Relaxed crystal structures

Fe3Rh2Ga3 (R3m), relaxed in r2SCAN:
{"group": "R3m", "cell": {"a": 4.217, "c": 20.39}, "sites": [["Fe", "3a", 0, 0, 0], ["Fe", "3a", 0, 0, 0.1261], ["Fe", "3a", 0, 0, 0.5014], ["Rh", "3a", 0, 0, 0.2559], ["Rh", "3a", 0, 0, 0.7448], ["Ga", "3a", 0, 0, 0.3819], ["Ga", "3a", 0, 0, 0.622], ["Ga", "3a", 0, 0, 0.87]]}
